Relaxed structures from a DFT study of an As dangling bond (backed by two Ga and one As) near the interface of Al2O3 on As-terminated GaAs(001)

They can include metastable forms and reference structures, such as a clean host or a free molecule. Learned potentials proposed many of the starting structures, and made any amorphous part.

A reaction's end (Al56As56Ga48H3O78, net moment 1 μB), relaxed in r2SCAN:
241
Lattice="11.3358 0 0 0 11.3358 0 -0.0883 -0.3394 31.3893" pbc="T T T"
As 9.573 3.443 0.195
As 3.63 3.554 0.274
As 1.153 6.574 0.309
As 7.513 7.302 0.341
As 0.858 0.405 0.395
H 0.082 5.517 0.519
As 10.304 10.028 0.558
As 4.839 10.152 0.734
As 6.546 0.591 0.933
Ga 8.536 5.305 1.478
Ga 11.167 2.503 1.715
Ga 2.704 5.282 1.725
Ga 5.36 2.685 1.769
Ga 0.027 8.074 1.849
Ga 5.873 8.178 1.898
Ga 2.744 11.015 1.903
Ga 8.558 10.938 2.094
As 7.047 3.962 3.057
As 4.226 6.739 3.096
As 1.322 3.856 3.2
As 9.83 6.688 3.169
As 9.918 1.137 3.348
As 4.113 1.163 3.306
As 1.427 9.49 3.286
As 7.126 9.536 3.473
Ga 5.63 5.321 4.546
Ga 8.394 2.56 4.622
Ga 11.258 5.29 4.603
Ga 2.706 2.53 4.723
Ga 2.848 8.066 4.657
Ga -0.011 10.956 4.684
Ga 5.59 11.032 4.692
Ga 8.525 8.045 4.754
As 4.213 3.936 6.046
As 1.363 1.044 6.121
As 7.034 1.103 6.073
As 9.842 3.914 6.071
As 1.38 6.674 6.051
As 7.014 6.673 6.087
As 9.922 9.531 6.103
As 4.201 9.553 6.074
Ga 5.607 2.507 7.481
Ga 11.254 2.467 7.489
Ga 2.795 5.3 7.505
Ga 8.438 5.291 7.518
Ga -0.003 8.108 7.497
Ga 5.625 8.139 7.485
Ga 2.791 10.96 7.52
Ga 8.465 10.974 7.471
As 9.865 1.043 8.918
As 4.218 1.065 8.905
As 1.363 3.863 8.906
As 7.025 3.881 8.932
As 4.207 6.734 8.916
As 9.878 6.713 8.905
As 1.383 9.526 8.928
As 7.052 9.55 8.896
Ga 2.787 2.454 10.339
Ga 8.446 2.458 10.333
Ga 5.627 5.324 10.336
Ga 11.278 5.281 10.322
Ga 8.455 8.119 10.326
Ga 11.283 10.937 10.327
Ga 5.649 10.987 10.312
Ga 2.789 8.122 10.358
As 1.377 1 11.737
As 4.203 3.917 11.732
As 1.364 6.673 11.749
As 4.233 9.567 11.722
As 7.065 1.039 11.767
As 9.832 3.898 11.751
As 7.063 6.703 11.785
As 9.856 9.521 11.755
Ga 11.265 2.444 13.082
Ga 5.666 2.533 13.117
Ga 11.239 8.053 13.149
Ga 5.628 8.152 13.141
Ga 2.779 5.282 13.208
Ga 2.831 10.947 13.179
Ga 8.471 10.936 13.204
Ga 8.446 5.28 13.275
As 4.237 1.162 14.498
As 1.339 3.783 14.517
As 1.408 9.393 14.506
As 9.903 1.055 14.554
As 4.214 6.777 14.576
As 7 9.539 14.625
As 7.005 3.856 14.697
As 9.933 6.651 14.705
Ga 0.184 11.024 15.815
Ga 5.6 11.098 15.932
Ga 2.804 2.491 16.01
Ga 5.422 5.246 16.038
Ga 8.425 8.091 16.035
Ga 8.518 2.427 16.085
Ga 0.009 5.079 16.102
Ga 2.693 7.971 16.117
As 9.916 9.723 17.072
As 3.665 10.132 17.161
As 1.847 0.591 17.391
As 7.072 0.95 17.515
As 10.095 3.546 17.524
As 3.704 4.272 17.498
As 7.004 6.645 17.491
As 1.847 6.011 17.552
H 6.055 2.064 17.775
Al 8.689 5.203 18.567
Al 10.069 9.87 19.434
Al 4.27 10.293 19.491
O 9.747 6.135 19.621
Al 6.405 7.422 19.7
O 10.935 8.352 19.926
O 5.116 8.773 20.013
O 8.444 10.188 20.038
O 5.341 0.326 20.067
O 8.186 4.375 20.145
O 2.742 2.007 20.228
O 2.307 7.614 20.179
O 2.611 10.377 20.17
Al 7.284 0.146 20.275
Al 1.509 0.599 20.399
O 5.498 3.274 20.406
Al 1.566 5.942 20.4
O 5.149 6.287 20.429
Al 1.242 9.115 20.362
O 0.094 10.679 20.361
O 8.252 1.631 20.548
Al 4.456 1.827 20.546
O 0.356 4.628 20.543
O 0.277 1.971 20.599
O 2.857 4.699 20.713
Al 3.978 7.595 20.696
O 7.767 7.786 20.744
Al 7.254 3.104 20.814
Al 1.55 3.306 20.887
Al 9.912 4.773 20.869
Al 9.616 7.437 20.855
Al 4.588 4.725 21.093
Al 9.997 1.683 21.267
Al 7.877 9.227 21.868
O 9.707 3.293 22.044
O 9.724 6.082 22.099
O 9.62 8.914 22.094
O 1.087 9.089 22.135
O 7.227 10.915 22.085
O 1.813 0.619 22.256
O 4.418 1.727 22.318
O 1.365 6.378 22.291
O 10.141 0.389 22.446
O 3.796 7.733 22.428
Al 10.95 10.121 22.356
O 7.024 2.955 22.59
O 1.514 3.458 22.814
O 4.836 4.554 22.82
Al 2.072 7.884 22.934
O 4.208 10.271 22.925
Al 3.444 0.404 22.998
O 6.696 8.52 23.156
Al 4.953 8.816 23.26
Al 5.454 2.649 23.42
Al 8.591 3.096 23.407
Al 1.394 1.822 23.504
Al 1.338 5.115 23.517
Al 7.512 0.244 23.72
Al 9.54 5.985 23.814
O 8.653 1.56 24.185
O 11.18 10.299 24.157
O 6.019 0.963 24.337
O 8.531 4.554 24.355
O 8.768 7.419 24.434
Al 10.051 0.4 24.47
O 2.773 1.163 24.468
O -0.003 1.745 24.5
O 11.137 5.455 24.496
O 2.735 5.646 24.511
O 8.644 10.424 24.532
Al 4.596 5.086 24.557
O 2.06 8.463 24.609
Al 6.745 7.683 24.82
O 4.977 3.356 24.931
O 4.936 8.253 24.932
O 6.307 5.95 25.017
Al 9.128 8.91 25.329
Al 0.785 9.495 25.347
Al 7.542 4.929 25.836
Al 3.473 9.018 25.774
O 4.256 10.609 25.923
Al 5.611 0.39 25.971
Al 2.86 0.552 26.151
Al -0.006 1.995 26.254
Al 10.849 5.106 26.274
Al 2.68 6.06 26.307
O 7.59 8.522 26.265
O 10.736 8.767 26.276
O 1.925 10.333 26.332
O 4.102 5.064 26.43
O 10.316 0.541 26.464
O 9.063 5.646 26.624
Al 4.735 3.426 26.708
O 10.643 3.48 26.673
O 4.453 1.537 26.809
O 1.679 1.839 26.81
O 6.984 0.078 26.908
O 1.077 5.654 26.936
O 3.136 7.695 26.933
O 6.571 3.883 26.956
Al 7.736 8.398 27.995
Al 11.127 8.736 28.088
Al 10.316 0.393 28.24
O 3.803 3.189 28.393
Al 8.887 5.626 28.404
Al 1.631 2.356 28.546
O 7.47 6.73 28.509
Al 6.932 0.16 28.624
O 9.424 8.646 28.611
O 0.196 10.408 28.64
Al 4.432 1.429 28.719
Al 6.818 3.587 28.729
O 1.024 7.641 28.671
Al 2.95 7.719 28.733
O 11.128 1.871 28.76
O 8.496 3.999 28.909
O 10.544 5.469 28.904
Al 1.024 5.75 28.873
O 5.128 -0.218 28.982
O 6.237 1.943 28.972
O 8.797 0.058 29.088
O 2.636 0.931 29.067
O 2.891 5.914 29.053
O 1.086 3.909 29.188
O 7.12 9.552 29.213
O 4.85 7.804 29.266
Al 10.546 3.591 29.381
O 5.664 4.88 29.39
O 2.936 9.446 29.353
Al 3.898 4.51 29.613
Al 1.749 10.77 29.556
Al 6.119 6.581 29.734
Al 4.752 9.561 29.72
Al 8.814 9.782 29.931
H 6.839 0.416 30.866

A reaction's end (Al56As56Ga48H5O78, net moment 1 μB), relaxed in HSE06:
243
Lattice="11.3358 0 0 0 11.3358 0 -0.0883 -0.3394 31.3893" pbc="T T T"
As 9.573 3.444 0.18
As 3.626 3.543 0.268
As 1.137 6.543 0.293
As 7.535 7.332 0.329
As 0.855 0.402 0.396
H 0.069 5.488 0.538
As 10.319 10.039 0.555
As 4.85 10.157 0.737
As 6.547 0.586 0.929
Ga 8.55 5.319 1.458
Ga 11.176 2.517 1.702
Ga 2.714 5.283 1.713
Ga 5.371 2.691 1.758
Ga 0.035 8.073 1.825
Ga 5.885 8.178 1.891
Ga 2.751 11.018 1.898
Ga 8.566 10.943 2.088
As 7.061 3.969 3.039
As 4.236 6.74 3.083
As 1.335 3.859 3.191
As 9.84 6.693 3.155
As 9.931 1.143 3.336
As 4.125 1.166 3.293
As 1.434 9.488 3.272
As 7.135 9.54 3.466
Ga 5.642 5.322 4.534
Ga 8.404 2.566 4.61
Ga 11.269 5.295 4.592
Ga 2.86 8.069 4.647
Ga 2.718 2.532 4.715
Ga 8.537 8.048 4.746
Ga 0 10.959 4.671
Ga 5.6 11.037 4.682
As 4.226 3.939 6.038
As 1.393 6.677 6.042
As 1.374 1.045 6.112
As 7.048 1.109 6.063
As 9.854 3.918 6.062
As 7.026 6.675 6.078
As 9.934 9.536 6.095
As 4.213 9.556 6.065
Ga 5.621 2.512 7.475
Ga 11.268 2.471 7.481
Ga 2.809 5.304 7.499
Ga 8.452 5.295 7.511
Ga 0.012 8.113 7.488
Ga 5.639 8.144 7.478
Ga 2.805 10.963 7.512
Ga 8.477 10.98 7.464
As 9.88 1.048 8.914
As 4.233 1.067 8.898
As 1.378 3.866 8.902
As 7.04 3.885 8.927
As 4.222 6.739 8.912
As 9.895 6.718 8.898
As 1.397 9.531 8.922
As 7.066 9.554 8.892
Ga 2.803 2.456 10.335
Ga 8.463 2.463 10.331
Ga 5.645 5.331 10.331
Ga 11.294 5.287 10.318
Ga 8.475 8.125 10.32
Ga 11.3 10.942 10.324
Ga 5.664 10.992 10.309
Ga 2.803 8.127 10.355
As 1.394 1.002 11.739
As 4.222 3.92 11.724
As 9.848 3.906 11.75
As 1.379 6.679 11.75
As 4.243 9.574 11.72
As 7.085 1.041 11.766
As 7.087 6.708 11.779
As 9.876 9.527 11.755
Ga 11.28 2.449 13.079
Ga 5.687 2.54 13.111
Ga 5.651 8.163 13.126
Ga 2.797 5.281 13.2
Ga 11.256 8.06 13.155
Ga 2.845 10.95 13.189
Ga 8.491 10.942 13.206
Ga 8.467 5.289 13.28
As 4.258 1.17 14.494
As 1.354 3.792 14.515
As 1.424 9.395 14.525
As 9.923 1.063 14.561
As 4.253 6.767 14.555
As 7.014 9.544 14.623
As 7.03 3.858 14.698
As 9.949 6.663 14.717
Ga 0.199 11.036 15.826
Ga 5.637 11.122 15.93
Ga 2.827 2.503 15.999
Ga 5.447 5.244 16.038
Ga 8.425 8.094 16.04
Ga 8.542 2.438 16.098
Ga 0.036 5.094 16.107
Ga 2.749 7.958 16.089
As 9.861 9.784 17.084
As 3.7 10.156 17.146
As 1.889 0.602 17.386
As 7.087 0.97 17.532
As 10.124 3.559 17.533
As 3.72 4.281 17.493
As 1.895 6.014 17.541
As 7.015 6.64 17.505
H 6.067 2.084 17.776
H 1.456 9.37 18.248
H 0.986 8.772 18.287
Al 8.697 5.193 18.58
Al 10.027 9.868 19.462
Al 4.26 10.296 19.494
O 9.734 6.125 19.652
Al 6.387 7.416 19.711
O 10.865 8.351 19.964
O 5.093 8.764 20.008
O 5.336 0.325 20.08
O 8.188 4.354 20.148
O 8.405 10.176 20.064
O 2.734 2.001 20.248
O 2.283 7.592 20.215
O 2.61 10.378 20.187
Al 7.265 0.145 20.305
Al 1.212 9.111 20.331
O 0.08 10.677 20.35
Al 1.505 0.589 20.425
O 5.492 3.268 20.425
O 5.13 6.283 20.443
Al 1.566 5.927 20.464
O 8.247 1.62 20.568
Al 4.448 1.823 20.564
O 0.273 1.962 20.619
O 0.352 4.622 20.567
O 2.851 4.684 20.739
Al 3.961 7.593 20.704
Al 7.253 3.094 20.827
O 7.738 7.778 20.767
Al 1.542 3.294 20.912
Al 9.904 4.766 20.888
Al 9.579 7.425 20.885
Al 4.582 4.719 21.112
Al 9.992 1.674 21.285
Al 7.856 9.226 21.882
O 9.698 3.283 22.055
O 9.707 6.068 22.124
O 9.588 8.907 22.123
O 1.065 9.083 22.117
O 7.212 10.912 22.107
O 1.811 0.616 22.273
O 4.415 1.72 22.333
O 1.36 6.37 22.324
O 3.787 7.739 22.434
Al 10.93 10.1 22.363
O 10.14 0.375 22.454
O 7.019 2.949 22.6
O 1.501 3.452 22.837
O 4.834 4.543 22.836
Al 2.061 7.896 22.924
Al 3.44 0.403 23.015
O 4.193 10.267 22.954
O 6.682 8.52 23.174
Al 4.941 8.814 23.278
Al 5.449 2.649 23.429
Al 8.583 3.087 23.415
Al 1.387 1.815 23.519
Al 1.331 5.107 23.546
Al 7.508 0.241 23.737
Al 9.531 5.97 23.84
O 8.655 1.551 24.188
O 11.166 10.28 24.162
O 6.018 0.961 24.351
O 8.519 4.539 24.368
O 8.761 7.408 24.45
Al 10.048 0.388 24.475
O 2.766 1.162 24.48
O -0.007 1.73 24.515
O 11.127 5.438 24.52
O 2.733 5.626 24.53
O 8.64 10.423 24.546
Al 4.591 5.075 24.573
O 2.051 8.459 24.602
Al 6.738 7.68 24.832
O 4.981 3.351 24.942
O 4.928 8.251 24.946
O 6.301 5.949 25.026
Al 9.125 8.904 25.331
Al 0.778 9.483 25.348
Al 7.531 4.924 25.843
Al 3.459 9.018 25.775
O 4.247 10.607 25.932
Al 5.6 0.387 25.98
Al 2.855 0.542 26.156
Al -0.01 1.979 26.268
Al 10.846 5.091 26.3
Al 2.681 6.05 26.32
O 7.591 8.519 26.27
O 10.733 8.761 26.281
O 1.924 10.318 26.324
O 4.103 5.056 26.437
O 10.312 0.531 26.475
O 9.056 5.626 26.627
Al 4.737 3.42 26.717
O 10.653 3.466 26.701
O 4.444 1.532 26.814
O 1.673 1.818 26.821
O 6.97 0.074 26.913
O 1.079 5.646 26.943
O 3.127 7.692 26.933
O 6.564 3.882 26.965
Al 7.741 8.395 27.997
Al 11.126 8.731 28.091
Al 10.314 0.381 28.248
O 3.822 3.186 28.395
Al 8.878 5.612 28.405
O 7.472 6.728 28.508
Al 6.927 0.151 28.625
Al 1.62 2.337 28.553
O 9.426 8.642 28.615
O 0.197 10.399 28.644
Al 4.435 1.426 28.72
Al 6.805 3.586 28.736
O 1.02 7.635 28.674
Al 2.945 7.715 28.731
O 11.129 1.855 28.769
O 8.478 3.999 28.921
O 10.542 5.452 28.88
Al 1.025 5.743 28.875
O 5.126 -0.221 28.991
O 6.235 1.937 28.975
O 8.794 0.048 29.091
O 2.638 0.927 29.074
O 2.89 5.912 29.052
O 1.089 3.896 29.183
O 7.121 9.547 29.209
O 4.843 7.804 29.271
Al 10.556 3.585 29.368
O 5.662 4.885 29.404
O 2.931 9.44 29.359
Al 3.898 4.507 29.612
Al 1.748 10.767 29.56
Al 6.121 6.587 29.735
Al 4.744 9.558 29.724
Al 8.81 9.773 29.933
H 6.839 0.411 30.863

A reaction's end (Al56As56Ga48H5O78, net moment 1 μB), relaxed in HSE06:
243
Lattice="11.3358 0 0 0 11.3358 0 -0.0883 -0.3394 31.3893" pbc="T T T"
As 9.623 3.472 0.036
As 3.623 3.525 0.269
As 1.105 6.511 0.258
As 7.551 7.335 0.303
As 0.862 0.401 0.382
H 0.043 5.459 0.529
As 10.332 10.038 0.556
As 4.859 10.161 0.742
As 6.558 0.587 0.918
Ga 8.583 5.298 1.379
Ga 11.167 2.54 1.616
Ga 5.384 2.69 1.744
Ga 2.71 5.284 1.685
Ga 0.04 8.074 1.793
Ga 5.903 8.183 1.873
Ga 2.756 11.027 1.881
Ga 8.577 10.952 2.076
As 7.08 3.987 2.99
As 4.239 6.751 3.043
As 1.323 3.864 3.149
As 9.842 6.691 3.109
As 1.441 9.491 3.24
As 4.129 1.177 3.273
As 9.944 1.176 3.286
As 7.145 9.549 3.447
Ga 5.656 5.339 4.487
Ga 8.415 2.588 4.565
Ga 11.274 5.31 4.551
Ga 2.873 8.086 4.612
Ga 0.008 10.983 4.622
Ga 2.718 2.556 4.677
Ga 8.555 8.055 4.709
Ga 5.608 11.053 4.653
As 7.056 1.136 6.017
As 9.858 3.942 6.023
As 4.232 3.966 5.991
As 1.398 6.698 5.994
As 7.032 6.695 6.039
As 4.218 9.578 6.03
As 9.944 9.56 6.048
As 1.377 1.069 6.073
Ga 5.628 2.541 7.425
Ga 11.272 2.499 7.438
Ga 2.815 5.336 7.449
Ga 0.026 8.141 7.437
Ga 5.649 8.172 7.436
Ga 8.486 11.008 7.412
Ga 8.459 5.321 7.472
Ga 2.812 10.993 7.473
As 9.905 6.753 8.848
As 7.073 9.593 8.842
As 4.24 1.106 8.852
As 9.879 1.079 8.866
As 1.382 3.906 8.85
As 7.041 3.914 8.883
As 4.222 6.774 8.863
As 1.402 9.559 8.876
Ga 2.811 2.507 10.278
Ga 8.462 2.493 10.286
Ga 11.3 5.323 10.272
Ga 5.644 5.369 10.275
Ga 2.816 8.17 10.311
Ga 8.491 8.169 10.261
Ga 5.676 11.036 10.262
Ga 11.301 10.973 10.265
As 1.396 1.048 11.656
As 7.089 1.081 11.734
As 9.845 3.942 11.697
As 4.228 3.966 11.68
As 1.386 6.723 11.702
As 7.091 6.756 11.701
As 4.255 9.626 11.671
As 9.872 9.576 11.708
Ga 11.27 2.46 13.005
Ga 5.688 2.588 13.075
Ga 11.264 8.113 13.092
Ga 5.691 8.225 13.06
Ga 2.854 11.031 13.112
Ga 2.81 5.338 13.153
Ga 8.443 5.333 13.202
Ga 8.495 10.985 13.185
As 1.353 3.804 14.421
As 1.405 9.516 14.428
As 9.93 1.107 14.535
As 4.253 1.229 14.455
As 4.29 6.851 14.488
As 9.897 6.734 14.623
As 7.016 9.591 14.608
As 7.028 3.92 14.656
Ga 0.201 11.088 15.829
Ga 5.63 -0.148 15.905
Ga 11.23 5.075 15.902
Ga 2.842 8.227 15.934
Ga 2.788 2.528 15.969
Ga 5.473 5.335 16.005
Ga 8.433 8.151 16.042
Ga 8.531 2.485 16.057
As 1.927 6.118 16.977
As 9.913 9.787 17.095
As 3.705 10.252 17.163
As 1.88 0.656 17.39
As 3.673 4.393 17.41
As 7.097 1.023 17.494
As 10.14 3.607 17.485
As 7.043 6.666 17.522
H 6.078 2.137 17.748
H 1.494 6.411 18.386
H 1.248 9.183 18.515
Al 8.705 5.19 18.615
Al 10.009 9.858 19.478
Al 4.242 10.294 19.533
O 9.714 6.092 19.729
Al 6.373 7.406 19.742
O 10.747 8.344 20.025
O 5.044 8.729 20.004
O 5.363 0.31 20.097
Al 1.175 9.068 20.132
O 8.368 10.146 20.078
O 8.185 4.305 20.153
O 2.725 2.001 20.299
O 2.246 7.417 20.258
O 2.659 10.457 20.288
Al 7.257 0.117 20.37
O 5.473 3.239 20.445
O 0.005 10.716 20.411
Al 1.489 0.567 20.489
O 5.128 6.25 20.466
O 8.247 1.586 20.578
Al 4.436 1.786 20.607
O 0.265 1.973 20.641
O 0.356 4.633 20.66
Al 3.931 7.541 20.706
Al 7.241 3.053 20.837
O 7.707 7.753 20.824
O 2.845 4.664 20.856
Al 1.557 5.895 20.854
Al 1.534 3.266 20.982
Al 9.884 4.749 20.954
Al 9.544 7.411 20.958
Al 4.594 4.692 21.163
Al 9.993 1.643 21.304
Al 7.844 9.208 21.931
O 1.065 9.068 22.017
O 9.68 3.253 22.078
O 9.705 6.039 22.205
O 9.563 8.903 22.206
O 7.206 10.896 22.156
O 1.753 0.643 22.339
Al 10.942 10.099 22.328
O 4.403 1.669 22.37
O 3.765 7.728 22.436
O 10.129 0.386 22.513
O 7.005 2.883 22.61
O 1.316 6.384 22.553
O 1.474 3.458 22.93
O 4.859 4.512 22.876
Al 2.048 7.976 22.937
Al 3.385 0.375 23.042
O 4.132 10.233 23.055
O 6.662 8.508 23.207
Al 4.92 8.786 23.305
Al 8.565 3.042 23.432
Al 5.445 2.588 23.467
Al 1.359 1.821 23.616
Al 1.307 5.076 23.738
Al 7.519 0.216 23.787
Al 9.523 5.914 23.93
O 8.646 1.534 24.249
O 11.21 10.299 24.155
O 6.021 0.928 24.391
O 8.481 4.486 24.385
Al 10.063 0.383 24.503
O 2.756 1.139 24.525
O 8.734 7.368 24.484
O -0.034 1.784 24.629
Al 4.6 5.039 24.609
O 2.768 5.569 24.617
O 2.053 8.486 24.622
O 8.659 10.405 24.582
O 11.088 5.357 24.678
Al 6.728 7.648 24.853
O 4.956 3.307 24.968
O 6.28 5.916 25.043
O 4.917 8.213 24.97
Al 9.115 8.874 25.34
Al 0.774 9.499 25.372
Al 7.491 4.871 25.85
Al 3.461 8.997 25.796
Al 5.604 0.351 26.018
O 4.245 10.58 25.991
Al 2.854 0.523 26.198
O 7.572 8.513 26.277
O 10.73 8.736 26.283
Al -0.024 1.958 26.405
Al 2.737 6.012 26.391
O 1.909 10.318 26.375
O 10.313 0.489 26.515
O 4.156 5.025 26.509
Al 10.82 5.099 26.508
O 8.984 5.591 26.617
Al 4.733 3.371 26.74
O 1.702 1.841 26.837
O 6.982 0.048 26.944
O 4.458 1.505 26.853
O 10.621 3.442 26.99
O 6.553 3.816 26.977
O 1.141 5.589 26.972
O 3.141 7.674 26.959
Al 7.72 8.394 27.998
Al 11.121 8.677 28.097
Al 10.332 0.299 28.281
O 3.765 3.14 28.432
Al 8.828 5.635 28.391
O 7.428 6.729 28.498
Al 1.723 2.341 28.575
O 9.414 8.597 28.62
Al 6.942 0.121 28.655
O 11.208 1.751 28.745
Al 6.805 3.561 28.747
O 10.55 5.496 28.651
O 1.035 7.608 28.683
O 0.199 10.326 28.67
Al 4.448 1.386 28.752
Al 2.952 7.702 28.753
O 8.47 4.015 28.897
Al 1.048 5.726 28.896
O 5.143 -0.25 29.012
O 6.235 1.919 29.005
O 8.806 0.003 29.122
O 2.665 0.878 29.083
Al 10.556 3.52 29.061
O 1.071 3.881 29.148
O 2.909 5.894 29.075
O 7.118 9.525 29.229
O 4.837 7.786 29.291
O 5.662 4.858 29.411
O 2.936 9.417 29.384
Al 3.903 4.485 29.629
Al 1.748 10.736 29.562
Al 6.105 6.57 29.741
Al 4.747 9.537 29.741
Al 8.806 9.718 29.958
H 6.849 0.418 30.854

A reaction's end (Al56As56Ga48H3O78, net moment 1 μB), relaxed in HSE06:
241
Lattice="11.3358 0 0 0 11.3358 0 -0.0883 -0.3394 31.3893" pbc="T T T"
As 9.626 3.48 0.033
As 3.627 3.531 0.262
As 1.111 6.522 0.254
As 7.551 7.341 0.3
As 0.863 0.404 0.375
H 0.048 5.469 0.517
As 10.331 10.041 0.55
As 4.859 10.166 0.738
As 6.559 0.591 0.914
Ga 8.585 5.304 1.386
Ga 11.167 2.546 1.62
Ga 5.383 2.694 1.748
Ga 2.711 5.289 1.685
Ga 0.041 8.078 1.797
Ga 5.902 8.188 1.874
Ga 2.755 11.031 1.884
Ga 8.578 10.955 2.076
As 7.08 3.99 2.996
As 4.24 6.754 3.048
As 9.844 6.695 3.118
As 1.325 3.869 3.153
As 1.44 9.495 3.246
As 4.13 1.18 3.278
As 9.944 1.179 3.289
As 7.145 9.554 3.45
Ga 5.657 5.343 4.498
Ga 8.416 2.59 4.578
Ga 11.277 5.313 4.565
Ga 2.874 8.089 4.622
Ga 0.007 10.988 4.634
Ga 2.718 2.558 4.687
Ga 8.554 8.061 4.72
Ga 5.609 11.056 4.665
As 7.057 1.137 6.033
As 9.86 3.942 6.037
As 4.233 3.969 6.003
As 1.401 6.702 6.011
As 4.219 9.579 6.045
As 1.377 1.071 6.086
As 7.033 6.699 6.052
As 9.942 9.567 6.062
Ga 5.628 2.545 7.443
Ga 8.485 11.012 7.44
Ga 11.272 2.498 7.461
Ga 2.818 5.337 7.47
Ga 8.46 5.324 7.49
Ga 0.025 8.149 7.454
Ga 5.65 8.173 7.458
Ga 2.811 10.994 7.491
As 4.24 1.107 8.869
As 9.88 1.081 8.898
As 1.384 3.905 8.871
As 7.043 3.916 8.903
As 4.227 6.772 8.889
As 9.907 6.759 8.863
As 1.4 9.564 8.9
As 7.072 9.593 8.869
Ga 2.81 2.5 10.305
Ga 8.461 2.501 10.32
Ga 11.302 5.329 10.29
Ga 5.652 5.367 10.309
Ga 2.813 8.169 10.334
Ga 8.495 8.169 10.291
Ga 5.671 11.04 10.29
Ga 11.301 10.975 10.307
As 1.393 1.06 11.703
As 4.229 3.957 11.709
As 9.844 3.965 11.722
As 1.389 6.717 11.729
As 7.1 6.754 11.74
As 4.242 9.631 11.695
As 9.873 9.57 11.746
As 7.086 1.081 11.763
Ga 11.259 2.492 13.043
Ga 5.686 2.584 13.113
Ga 11.265 8.094 13.13
Ga 5.692 8.241 13.075
Ga 2.816 5.332 13.184
Ga 2.835 11.016 13.16
Ga 8.496 10.994 13.223
Ga 8.463 5.345 13.265
As 4.261 1.206 14.503
As 1.361 3.819 14.484
As 4.309 6.835 14.496
As 1.391 9.491 14.482
As 9.959 1.106 14.553
As 7.038 9.558 14.625
As 7.044 3.897 14.697
As 9.923 6.74 14.709
Ga 2.825 8.146 15.943
Ga 0.108 10.975 15.91
Ga 5.661 11.143 15.921
Ga 2.771 2.478 16.009
Ga 11.247 5.08 16.012
Ga 5.533 5.363 16.023
Ga 8.535 2.43 16.101
Ga 8.545 8.252 16.133
As 1.963 6.089 17.132
As 3.692 10.204 17.147
As 9.545 10.201 17.152
As 1.857 0.595 17.41
As 3.683 4.407 17.371
As 10.125 3.573 17.534
As 7.073 6.701 17.516
As 7.033 1.031 17.565
H 5.938 2.116 17.739
Al 8.697 5.198 18.6
Al 10.02 9.837 19.414
Al 4.226 10.246 19.495
O 9.734 6.1 19.7
Al 6.38 7.381 19.73
O 10.874 8.325 19.944
O 5.044 8.708 19.999
O 5.296 0.27 20.095
O 8.39 10.12 20.119
O 8.175 4.333 20.16
O 2.208 7.457 20.199
O 2.556 10.281 20.168
Al 7.261 0.121 20.281
O 2.72 1.966 20.267
Al 1.473 0.548 20.416
O 5.47 3.231 20.424
O 5.111 6.239 20.446
Al 1.169 9.048 20.381
O 0.051 10.637 20.417
O 8.251 1.592 20.566
Al 4.435 1.776 20.578
O 0.255 1.94 20.611
O 0.349 4.606 20.617
Al 3.915 7.53 20.678
Al 7.24 3.057 20.814
O 2.837 4.654 20.803
Al 1.542 5.881 20.764
O 7.732 7.735 20.793
Al 1.526 3.244 20.942
Al 9.882 4.747 20.925
Al 9.581 7.412 20.918
Al 4.584 4.68 21.135
Al 9.979 1.649 21.288
Al 7.865 9.231 21.853
O 9.688 3.258 22.064
O 9.596 8.893 22.141
O 7.201 10.912 22.114
O 9.735 6.046 22.174
O 1.048 9.025 22.156
O 1.774 0.6 22.284
O 4.396 1.685 22.347
O 3.753 7.711 22.414
Al 10.927 10.109 22.373
O 10.141 0.391 22.496
O 1.329 6.344 22.489
O 7.005 2.898 22.589
O 1.473 3.424 22.885
O 4.843 4.512 22.851
Al 3.404 0.376 23.022
Al 2.065 7.891 23.002
O 4.136 10.228 22.953
O 6.674 8.515 23.16
Al 4.931 8.792 23.253
Al 5.444 2.6 23.439
Al 8.563 3.052 23.412
Al 1.342 1.78 23.564
Al 7.514 0.217 23.742
Al 1.307 5.043 23.689
Al 9.533 5.923 23.897
O 8.638 1.538 24.223
O 11.2 10.314 24.178
O 6.016 0.928 24.36
O 8.486 4.5 24.362
Al 10.047 0.396 24.523
O 2.739 1.121 24.492
O 8.75 7.381 24.453
O -0.033 1.781 24.607
Al 4.599 5.043 24.583
O 11.098 5.354 24.64
O 2.755 5.59 24.575
O 8.655 10.408 24.555
O 2.054 8.463 24.657
Al 6.735 7.66 24.81
O 4.962 3.312 24.945
O 4.92 8.228 24.924
O 6.282 5.928 25.013
Al 9.115 8.88 25.328
Al 0.777 9.503 25.383
Al 7.495 4.888 25.828
Al 3.479 8.997 25.79
O 4.249 10.587 25.943
Al 5.609 0.359 25.991
Al 2.857 0.531 26.176
O 7.573 8.511 26.255
O 10.728 8.742 26.28
Al -0.017 1.969 26.385
Al 2.731 6.025 26.362
O 1.918 10.326 26.372
O 10.305 0.505 26.501
O 4.144 5.029 26.468
Al 10.825 5.105 26.476
O 8.992 5.603 26.596
Al 4.734 3.379 26.72
O 4.457 1.507 26.827
O 1.706 1.848 26.817
O 6.981 0.05 26.924
O 1.138 5.606 26.948
O 10.626 3.453 26.959
O 6.553 3.834 26.956
O 3.168 7.674 26.952
Al 7.719 8.396 27.981
Al 11.119 8.681 28.097
Al 10.331 0.308 28.27
O 3.778 3.15 28.41
Al 8.834 5.641 28.373
O 7.431 6.732 28.483
Al 6.941 0.125 28.636
Al 1.718 2.344 28.559
O 10.553 5.5 28.645
O 9.412 8.6 28.61
Al 4.45 1.393 28.733
O 11.206 1.763 28.724
Al 6.809 3.569 28.727
O 1.042 7.614 28.667
Al 2.962 7.704 28.745
O 0.199 10.335 28.656
O 8.476 4.017 28.872
Al 1.051 5.733 28.882
O 5.142 -0.244 28.993
O 6.239 1.924 28.978
O 8.804 0.007 29.106
O 2.666 0.887 29.066
Al 10.555 3.533 29.058
O 1.074 3.888 29.128
O 2.913 5.895 29.06
O 7.115 9.53 29.21
O 4.841 7.79 29.287
O 5.667 4.863 29.396
O 2.94 9.423 29.371
Al 3.908 4.487 29.619
Al 1.752 10.742 29.554
Al 6.112 6.574 29.735
Al 4.751 9.544 29.736
Al 8.801 9.722 29.95
H 6.847 0.42 30.848
